Relaxed structures: P63/mmc Ti(10-11) on Fm-3m KH(100)

3 cells of Ti(10-11) on 3 of KH(100), with [2-1-1-3] along [001]; the film is strained by +3.9% and −1.7% in the plane and −1.4% along its normal. The learned potential PET-MAD placed the film on the substrate, for up to three pairs of terminations. DFT then relaxed up to 6 Å on each side of the interface, with the rest of the substrate held and the rest of the film rigid, and the same atoms of each slab alone.

The interface (H21K21Ti36), relaxed in r2SCAN+rVV10:
78
Lattice="3.9764 3.9764 0 -7.9528 3.9764 0 0 0 44.8" pbc="T T F"
K 0 0 6.785
H -1.993 1.987 6.832
H 1.983 1.987 6.832
K -3.977 3.976 6.785
K 0 3.976 6.785
H -1.993 5.963 6.832
H -0.002 0.004 9.596
K -1.979 1.996 9.599
H -3.978 3.98 9.596
H -0.002 3.98 9.596
K -5.955 5.973 9.599
K -1.979 5.973 9.599
K 0 0 12.406
H -1.988 1.988 12.406
H 1.988 1.988 12.406
K -3.976 3.976 12.406
K 0 3.976 12.406
H -1.988 5.965 12.406
H 0 0 15.218
K -1.988 1.988 15.218
K 1.988 1.988 15.218
H -3.976 3.976 15.218
H 0 3.976 15.218
K -1.988 5.965 15.218
K 0 0 18.03
H -1.988 1.988 18.03
H 1.988 1.988 18.03
K -3.976 3.976 18.03
K 0 3.976 18.03
H -1.988 5.965 18.03
K -2.081 5.951 20.746
K -2.068 1.977 20.785
K 1.909 2.022 20.817
H -4.07 3.962 20.784
H -0.104 3.982 20.787
H 3.92 3.994 20.837
K -4.359 3.888 23.919
K 3.773 4.069 24.127
K -0.481 4.041 24.196
H -1.152 5.949 25.808
H -2.343 1.795 26.125
H 2.967 3.192 26.264
Ti -3.861 2.695 27.032
Ti 1.498 4.075 27.103
Ti -5.152 5.425 27.085
Ti -2.282 5.278 27.258
Ti -0.982 2.563 27.452
Ti -7.627 3.918 27.537
Ti 1.179 2.222 29.189
Ti -5.488 3.527 29.185
Ti -0.24 4.859 29.161
Ti -2.687 3.369 29.523
Ti -1.351 0.733 29.567
Ti -3.956 5.957 29.553
Ti -0.621 2.885 31.362
Ti -7.25 4.202 31.361
Ti -1.941 5.516 31.403
Ti 2.204 2.715 31.775
Ti -4.424 4.041 31.775
Ti 0.878 5.366 31.775
Ti -1.021 0.946 33.571
Ti -2.346 3.597 33.571
Ti -3.672 6.247 33.571
Ti 0.477 3.414 33.966
Ti -6.15 4.74 33.966
Ti -0.849 6.065 33.966
Ti -2.754 1.638 35.747
Ti 2.548 2.963 35.747
Ti -4.079 4.289 35.747
Ti 0.054 1.419 36.198
Ti -1.271 4.07 36.198
Ti -2.597 6.721 36.198
Ti -4.427 2.373 37.8
Ti 0.875 3.699 37.8
Ti -5.752 5.024 37.8
Ti -1.626 2.211 38.209
Ti -2.951 4.862 38.209
Ti -4.277 7.513 38.209

The strained slab of P63/mmc Ti(10-11) alone (Ti36), relaxed in r2SCAN+rVV10:
36
Lattice="3.9764 3.9764 0 -7.9528 3.9764 0 0 0 25.6" pbc="T T F"
Ti -3.866 2.847 7.2
Ti 1.435 4.174 7.199
Ti -5.193 5.5 7.2
Ti -1.074 2.575 7.613
Ti -7.7 3.901 7.615
Ti -2.4 5.224 7.614
Ti 1.069 2.301 9.281
Ti -5.557 3.628 9.281
Ti -0.258 4.951 9.282
Ti -1.41 0.717 9.695
Ti -2.735 3.366 9.695
Ti -4.06 6.02 9.695
Ti -0.684 2.92 11.504
Ti -7.311 4.245 11.504
Ti -2.009 5.571 11.504
Ti 2.129 2.738 11.898
Ti -4.498 4.064 11.898
Ti 0.804 5.389 11.898
Ti -1.095 0.968 13.695
Ti -2.421 3.619 13.695
Ti -3.746 6.27 13.695
Ti 0.402 3.437 14.089
Ti -6.225 4.763 14.089
Ti -0.923 6.088 14.089
Ti -2.828 1.661 15.87
Ti 2.474 2.986 15.87
Ti -4.154 4.312 15.87
Ti -0.02 1.442 16.322
Ti -1.346 4.093 16.322
Ti -2.671 6.744 16.322
Ti -4.501 2.396 17.924
Ti 0.801 3.721 17.924
Ti -5.827 5.047 17.924
Ti -1.7 2.234 18.332
Ti -3.026 4.885 18.332
Ti -4.351 7.536 18.332
